Relaxed crystal structures

LaNiMn2N3 (P6322), relaxed in r2SCAN:
{"group": "P6_322", "cell": {"a": 5.261, "c": 8.427}, "sites": [["La", "2c", "1/3", "2/3", 0.25], ["Ni", "2a", 0, 0, 0], ["Mn", "4f", "1/3", "2/3", 0.6011], ["N", "6g", 0.6485, 0, 0]]}

LaNiMn2N3 (I4/mmm), relaxed in r2SCAN:
{"group": "I4/mmm", "cell": {"a": 3.891, "c": 22.79}, "sites": [["Ni", "4c", 0, 0.5, 0], ["N", "8g", 0, 0.5, 0.0858], ["Mn", "4e", 0, 0, 0.1056], ["Mn", "4e", 0.5, 0.5, 0.0672], ["N", "4e", 0, 0, 0.2018], ["La", "4e", 0.5, 0.5, 0.1958]]}

LaNiMn2N3 (P4/nmm), relaxed in r2SCAN:
{"group": "P4/nmm", "origin": 2, "cell": {"a": 3.884, "c": 11.43}, "sites": [["La", "2c", 0.25, 0.25, 0.392], ["Ni", "2a", 0.75, 0.25, 0], ["Mn", "2c", 0.25, 0.25, 0.135], ["Mn", "2c", 0.25, 0.25, 0.7882], ["N", "2c", 0.25, 0.25, 0.5965], ["N", "4f", 0.75, 0.25, 0.171]]}

LaMn2N3 (Immm), relaxed in r2SCAN:
{"group": "Immm", "cell": {"a": 3.933, "b": 3.398, "c": 10.626}, "sites": [["N", "2a", 0, 0, 0], ["La", "2c", 0.5, 0.5, 0], ["Mn", "4i", 0, 0, 0.1872], ["N", "4j", 0.5, 0, 0.2003]]}

LaNiMn2N3 (Immm), relaxed in r2SCAN:
{"group": "Immm", "cell": {"a": 3.899, "b": 3.42, "c": 74.789}, "sites": [["Ni", "2a", 0, 0, 0], ["Ni", "2c", 0.5, 0.5, 0], ["Ni", "4j", 0, 0.5, 0.023], ["Ni", "4j", 0.5, 0, 0.0212], ["N", "4j", 0, 0.5, 0.0478], ["Mn", "4i", 0.5, 0.5, 0.0474], ["N", "4j", 0.5, 0, 0.0623], ["Mn", "4i", 0, 0, 0.0633], ["N", "4i", 0, 0, 0.0905], ["La", "4i", 0.5, 0.5, 0.0909], ["Mn", "4i", 0, 0, 0.1173], ["N", "4j", 0.5, 0, 0.1193], ["N", "4j", 0, 0.5, 0.1332], ["Mn", "4i", 0.5, 0.5, 0.1352], ["N", "4i", 0.5, 0.5, 0.1618], ["La", "4i", 0, 0, 0.1618], ["Mn", "4i", 0.5, 0.5, 0.1884], ["N", "4j", 0, 0.5, 0.1903], ["N", "4j", 0.5, 0, 0.2045], ["Mn", "4i", 0, 0, 0.2065], ["La", "4i", 0.5, 0.5, 0.2322], ["N", "4i", 0, 0, 0.2339]]}

LaNiMn2N3 (Cmcm), relaxed in r2SCAN:
{"group": "Cmcm", "cell": {"a": 3.531, "b": 24.317, "c": 3.922}, "sites": [["Ni", "4c", 0.5, 0.0274, 0.75], ["Mn", "4c", 0, 0.0593, 0.25], ["N", "4c", 0, 0.0461, 0.75], ["N", "4c", 0, 0.1413, 0.25], ["La", "4c", 0.5, 0.1448, 0.75], ["Mn", "4c", 0, 0.222, 0.25], ["N", "4c", 0, 0.2314, 0.75]]}

LaNiMn2N3 (Cmcm), relaxed in r2SCAN:
{"group": "Cmcm", "cell": {"a": 3.457, "b": 73.652, "c": 3.904}, "sites": [["Ni", "4c", 0, 0.0108, 0.75], ["Ni", "4c", 0.5, 0.0111, 0.25], ["Ni", "4c", 0.5, 0.0316, 0.75], ["Mn", "4c", 0, 0.0423, 0.25], ["N", "4c", 0, 0.0394, 0.75], ["N", "4c", 0, 0.0699, 0.25], ["La", "4c", 0.5, 0.0709, 0.75], ["Mn", "4c", 0, 0.0972, 0.25], ["N", "4c", 0, 0.0991, 0.75], ["N", "4c", 0.5, 0.113, 0.25], ["Mn", "4c", 0.5, 0.1152, 0.75], ["N", "4c", 0.5, 0.1421, 0.75], ["La", "4c", 0, 0.1422, 0.25], ["Mn", "4c", 0.5, 0.1692, 0.75], ["N", "4c", 0.5, 0.1711, 0.25], ["N", "4c", 0, 0.185, 0.75], ["Mn", "4c", 0, 0.187, 0.25], ["N", "4c", 0, 0.214, 0.25], ["La", "4c", 0.5, 0.2141, 0.75], ["Mn", "4c", 0, 0.2411, 0.25], ["N", "4c", 0, 0.243, 0.75]]}

LaNiMn2N3 (Immm), relaxed in r2SCAN:
{"group": "Immm", "cell": {"a": 3.901, "b": 3.512, "c": 48.766}, "sites": [["Ni", "2b", 0, 0.5, 0.5], ["Ni", "2d", 0.5, 0, 0.5], ["Ni", "4i", 0.5, 0.5, 0.0308], ["N", "4j", 0.5, 0, 0.0404], ["Mn", "4i", 0, 0, 0.0454], ["N", "4i", 0, 0, 0.0874], ["La", "4i", 0.5, 0.5, 0.0892], ["Mn", "4i", 0, 0, 0.1286], ["N", "4j", 0.5, 0, 0.1316], ["N", "4j", 0, 0.5, 0.152], ["Mn", "4i", 0.5, 0.5, 0.1554], ["N", "4i", 0.5, 0.5, 0.196], ["La", "4i", 0, 0, 0.1961], ["Mn", "4i", 0.5, 0.5, 0.2367], ["N", "4j", 0, 0.5, 0.2398]]}

LaNiMn2N3 (P212121), relaxed in r2SCAN:
{"group": "P2_12_12_1", "cell": {"a": 7.935, "b": 8.31, "c": 11.092}, "sites": [["La", "4a", 0.1383, 0.122, 0.2766], ["La", "4a", 0.1517, 0.2831, 0.7763], ["Ni", "4a", 0.0152, 0.1254, 0.5352], ["Ni", "4a", 0.1943, 0.3753, 0.4786], ["Mn", "4a", 0.0311, 0.6231, 0.4933], ["Mn", "4a", 0.1366, 0.8649, 0.0472], ["Mn", "4a", 0.1468, 0.4036, 0.0816], ["Mn", "4a", 0.1788, 0.8825, 0.5167], ["N", "4a", 0.0469, 0.4565, 0.3693], ["N", "4a", 0.0614, 0.7981, 0.3777], ["N", "4a", 0.1385, 0.6424, 0.0952], ["N", "4a", 0.1474, 0.0226, 0.9178], ["N", "4a", 0.1554, 0.7105, 0.6308], ["N", "4a", 0.1781, 0.0551, 0.6397]]}
